Relaxed structures: Fm-3m Ag(110) on Ibam Ba2ZnAs2(010)

12 cells of Ag(110) on 3 of Ba2ZnAs2(010), with [1-1-1] along [100]; the film is strained by −1.9% and −2.7% in the plane and +2.6% along its normal. The learned potential PET-MAD placed the film on the substrate, for up to three pairs of terminations. DFT then relaxed up to 6 Å on each side of the interface, with the rest of the substrate held and the rest of the film rigid, and the same atoms of each slab alone.

The interface (Ag96As48Ba48Zn24), relaxed in r2SCAN+rVV10:
216
Lattice="0 6.8807 0 -19.6289 0 0 0 0 50.4" pbc="T T F"
Ba -13.088 5.43 6.949
Ba -6.545 5.43 6.949
Ba -0.002 5.43 6.949
Ba -16.357 1.462 6.951
Ba -9.814 1.462 6.951
Ba -3.271 1.462 6.951
As -13.086 2.061 7.4
As -6.543 2.061 7.4
As 0 2.061 7.4
As -16.361 4.833 7.4
As -9.819 4.833 7.4
As -3.276 4.833 7.4
Zn -17.99 3.448 8.846
Zn -14.721 3.45 8.847
Zn -11.447 3.448 8.846
Zn -8.178 3.45 8.847
Zn -4.904 3.448 8.846
Zn -1.635 3.45 8.847
As -16.357 2.05 10.231
As -9.814 2.05 10.231
As -3.271 2.05 10.231
As -13.086 4.838 10.233
As -6.543 4.838 10.233
As 0 4.838 10.233
Ba -13.086 1.338 10.688
Ba -6.543 1.338 10.688
Ba 0 1.338 10.688
Ba -16.358 5.554 10.69
Ba -9.816 5.554 10.69
Ba -3.273 5.554 10.69
Ba -16.357 2.097 13.634
Ba -9.814 2.097 13.634
Ba -3.272 2.097 13.634
Ba -13.086 4.784 13.634
Ba -6.543 4.784 13.634
Ba 0 4.784 13.634
As -13.086 1.385 14.058
As -6.543 1.385 14.058
As 0 1.385 14.058
As -16.357 5.495 14.058
As -9.814 5.495 14.058
As -3.272 5.495 14.058
Zn -17.993 0 15.503
Zn -14.722 0 15.503
Zn -11.45 0 15.503
Zn -8.179 0 15.503
Zn -4.907 0 15.503
Zn -1.636 0 15.503
As -16.357 1.385 16.949
As -9.814 1.385 16.949
As -3.272 1.385 16.949
As -13.086 5.495 16.949
As -6.543 5.495 16.949
As 0 5.495 16.949
Ba -13.086 2.097 17.372
Ba -6.543 2.097 17.372
Ba 0 2.097 17.372
Ba -16.357 4.784 17.372
Ba -9.814 4.784 17.372
Ba -3.272 4.784 17.372
Ba -16.357 1.343 20.353
Ba -9.814 1.343 20.353
Ba -3.272 1.343 20.353
Ba -13.086 5.537 20.353
Ba -6.543 5.537 20.353
Ba 0 5.537 20.353
As -13.086 2.055 20.776
As -6.543 2.055 20.776
As 0 2.055 20.776
As -16.357 4.826 20.776
As -9.814 4.826 20.776
As -3.272 4.826 20.776
Zn -17.993 3.44 22.221
Zn -14.722 3.44 22.221
Zn -11.45 3.44 22.221
Zn -8.179 3.44 22.221
Zn -4.907 3.44 22.221
Zn -1.636 3.44 22.221
As -16.357 2.055 23.667
As -9.814 2.055 23.667
As -3.272 2.055 23.667
As -13.086 4.826 23.667
As -6.543 4.826 23.667
As 0 4.826 23.667
Ba -13.086 1.343 24.09
Ba -6.543 1.343 24.09
Ba 0 1.343 24.09
Ba -16.357 5.537 24.09
Ba -9.814 5.537 24.09
Ba -3.272 5.537 24.09
Ba -9.808 2.207 27.023
Ba -0.007 4.68 27.022
Ba -16.349 2.016 27.076
Ba -3.269 2.06 27.064
Ba -6.545 4.821 27.068
Ba -13.091 4.88 27.08
As -0.033 1.256 27.442
As -6.463 1.436 27.462
As -13.117 1.457 27.479
As -16.321 5.438 27.479
As -3.348 5.442 27.456
As -9.784 5.634 27.451
Zn -8.123 0.149 28.848
Zn -1.692 6.739 28.846
Zn -11.433 0.109 28.886
Zn -18.011 6.787 28.873
Zn -4.903 6.878 28.99
Zn -14.719 0.01 29.093
As -9.726 1.605 30.241
As -0.086 5.29 30.235
As -16.467 1.229 30.415
As -3.261 1.272 30.441
As -6.547 5.606 30.441
As -12.979 5.683 30.436
Ba -12.887 2.322 30.669
Ba -16.555 4.585 30.669
Ba -0.116 1.816 30.754
Ba -6.525 2.176 30.76
Ba -3.284 4.697 30.751
Ba -9.689 5.075 30.762
Ag -9.319 2.077 32.9
Ag -0.586 4.937 32.894
Ag -2.478 0.221 33.027
Ag -16.893 0.419 32.971
Ag -12.642 6.587 32.982
Ag -5.808 4.641 33.097
Ag -7.467 6.808 33.088
Ag -4.126 2.398 33.172
Ag -14.133 2.291 33.439
Ag -18.697 2.641 33.473
Ag -10.86 4.372 33.466
Ag -15.414 4.747 33.459
Ag -6.675 2.28 34.444
Ag -3.245 4.76 34.433
Ag -0.002 0.248 34.536
Ag -1.638 2.526 34.507
Ag -8.29 4.494 34.508
Ag -9.935 6.767 34.549
Ag -4.966 0.071 34.572
Ag -11.646 2.058 34.583
Ag -17.907 4.962 34.587
Ag -14.769 0.079 34.861
Ag -16.418 2.48 34.874
Ag -13.13 4.544 34.886
Ag -2.49 0.147 36.007
Ag -9.092 2.259 36.008
Ag -5.781 4.622 36.037
Ag -0.833 4.764 36.002
Ag -7.435 6.88 36.026
Ag -4.142 2.401 36.067
Ag -17.263 0.168 36.202
Ag -18.909 2.449 36.249
Ag -10.645 4.572 36.25
Ag -12.29 6.859 36.211
Ag -13.95 2.329 36.318
Ag -15.604 4.7 36.319
Ag -6.611 2.326 37.543
Ag -3.311 4.703 37.54
Ag -9.815 0.043 37.617
Ag -4.963 0.069 37.557
Ag -0.111 0.101 37.613
Ag -11.464 2.311 37.632
Ag -1.736 2.408 37.579
Ag -8.185 4.617 37.579
Ag -18.091 4.714 37.63
Ag -14.778 0.074 37.716
Ag -16.438 2.388 37.708
Ag -13.117 4.638 37.713
Ag -17.23 0.072 39.123
Ag -12.323 0.072 39.123
Ag -7.416 0.072 39.123
Ag -2.509 0.072 39.123
Ag -18.866 2.366 39.123
Ag -13.959 2.366 39.123
Ag -9.052 2.366 39.123
Ag -4.144 2.366 39.123
Ag -15.595 4.66 39.123
Ag -10.687 4.66 39.123
Ag -5.78 4.66 39.123
Ag -0.873 4.66 39.123
Ag -14.778 0.07 40.591
Ag -9.871 0.07 40.591
Ag -4.964 0.07 40.591
Ag -0.057 0.07 40.591
Ag -16.414 2.364 40.591
Ag -11.507 2.364 40.591
Ag -6.6 2.364 40.591
Ag -1.692 2.364 40.591
Ag -18.05 4.658 40.591
Ag -13.143 4.658 40.591
Ag -8.236 4.658 40.591
Ag -3.328 4.658 40.591
Ag -17.233 0.069 42.11
Ag -12.326 0.069 42.11
Ag -7.419 0.069 42.11
Ag -2.512 0.069 42.11
Ag -18.869 2.362 42.11
Ag -13.962 2.362 42.11
Ag -9.055 2.362 42.11
Ag -4.147 2.362 42.11
Ag -15.598 4.656 42.11
Ag -10.69 4.656 42.11
Ag -5.783 4.656 42.11
Ag -0.876 4.656 42.11
Ag -14.783 0.069 43.499
Ag -9.875 0.069 43.499
Ag -4.968 0.069 43.499
Ag -0.061 0.069 43.499
Ag -16.418 2.362 43.499
Ag -11.511 2.362 43.499
Ag -6.604 2.362 43.499
Ag -1.697 2.362 43.499
Ag -18.054 4.656 43.499
Ag -13.147 4.656 43.499
Ag -8.239 4.656 43.499
Ag -3.332 4.656 43.499

The strained slab of Fm-3m Ag(110) alone (Ag96), relaxed in r2SCAN+rVV10:
96
Lattice="0 6.8807 0 -19.6289 0 0 0 0 24" pbc="T T F"
Ag -17.229 0.079 6.852
Ag -12.322 0.079 6.852
Ag -7.415 0.079 6.852
Ag -2.508 0.079 6.852
Ag -18.865 2.372 6.852
Ag -13.958 2.372 6.852
Ag -9.051 2.372 6.852
Ag -4.144 2.372 6.852
Ag -15.594 4.666 6.852
Ag -10.687 4.666 6.852
Ag -5.779 4.666 6.852
Ag -0.872 4.666 6.852
Ag -14.775 0.079 8.254
Ag -9.868 0.079 8.254
Ag -4.961 0.079 8.254
Ag -0.054 0.079 8.254
Ag -16.411 2.372 8.254
Ag -11.504 2.372 8.254
Ag -6.597 2.372 8.254
Ag -1.69 2.372 8.254
Ag -18.047 4.666 8.254
Ag -13.14 4.666 8.254
Ag -8.232 4.666 8.254
Ag -3.325 4.666 8.254
Ag -17.228 0.078 9.788
Ag -12.321 0.078 9.788
Ag -7.414 0.078 9.788
Ag -2.507 0.078 9.788
Ag -18.864 2.372 9.788
Ag -13.957 2.372 9.788
Ag -9.05 2.372 9.788
Ag -4.143 2.372 9.788
Ag -15.593 4.665 9.788
Ag -10.685 4.665 9.788
Ag -5.778 4.665 9.788
Ag -0.871 4.665 9.788
Ag -14.774 0.078 11.245
Ag -9.867 0.078 11.245
Ag -4.96 0.078 11.245
Ag -0.053 0.078 11.245
Ag -16.41 2.372 11.245
Ag -11.503 2.372 11.245
Ag -6.596 2.372 11.245
Ag -1.689 2.372 11.245
Ag -18.046 4.665 11.245
Ag -13.139 4.665 11.245
Ag -8.231 4.665 11.245
Ag -3.324 4.665 11.245
Ag -17.228 0.079 12.742
Ag -12.32 0.079 12.742
Ag -7.413 0.079 12.742
Ag -2.506 0.079 12.742
Ag -18.863 2.372 12.742
Ag -13.956 2.372 12.742
Ag -9.049 2.372 12.742
Ag -4.142 2.372 12.742
Ag -15.592 4.666 12.742
Ag -10.685 4.666 12.742
Ag -5.777 4.666 12.742
Ag -0.87 4.666 12.742
Ag -14.776 0.076 14.21
Ag -9.869 0.076 14.21
Ag -4.961 0.076 14.21
Ag -0.054 0.076 14.21
Ag -16.412 2.37 14.21
Ag -11.504 2.37 14.21
Ag -6.597 2.37 14.21
Ag -1.69 2.37 14.21
Ag -18.047 4.664 14.21
Ag -13.14 4.664 14.21
Ag -8.233 4.664 14.21
Ag -3.326 4.664 14.21
Ag -17.231 0.075 15.729
Ag -12.323 0.075 15.729
Ag -7.416 0.075 15.729
Ag -2.509 0.075 15.729
Ag -18.866 2.369 15.729
Ag -13.959 2.369 15.729
Ag -9.052 2.369 15.729
Ag -4.145 2.369 15.729
Ag -15.595 4.662 15.729
Ag -10.688 4.662 15.729
Ag -5.78 4.662 15.729
Ag -0.873 4.662 15.729
Ag -14.78 0.075 17.118
Ag -9.873 0.075 17.118
Ag -4.965 0.075 17.118
Ag -0.058 0.075 17.118
Ag -16.416 2.368 17.118
Ag -11.508 2.368 17.118
Ag -6.601 2.368 17.118
Ag -1.694 2.368 17.118
Ag -18.051 4.662 17.118
Ag -13.144 4.662 17.118
Ag -8.237 4.662 17.118
Ag -3.33 4.662 17.118
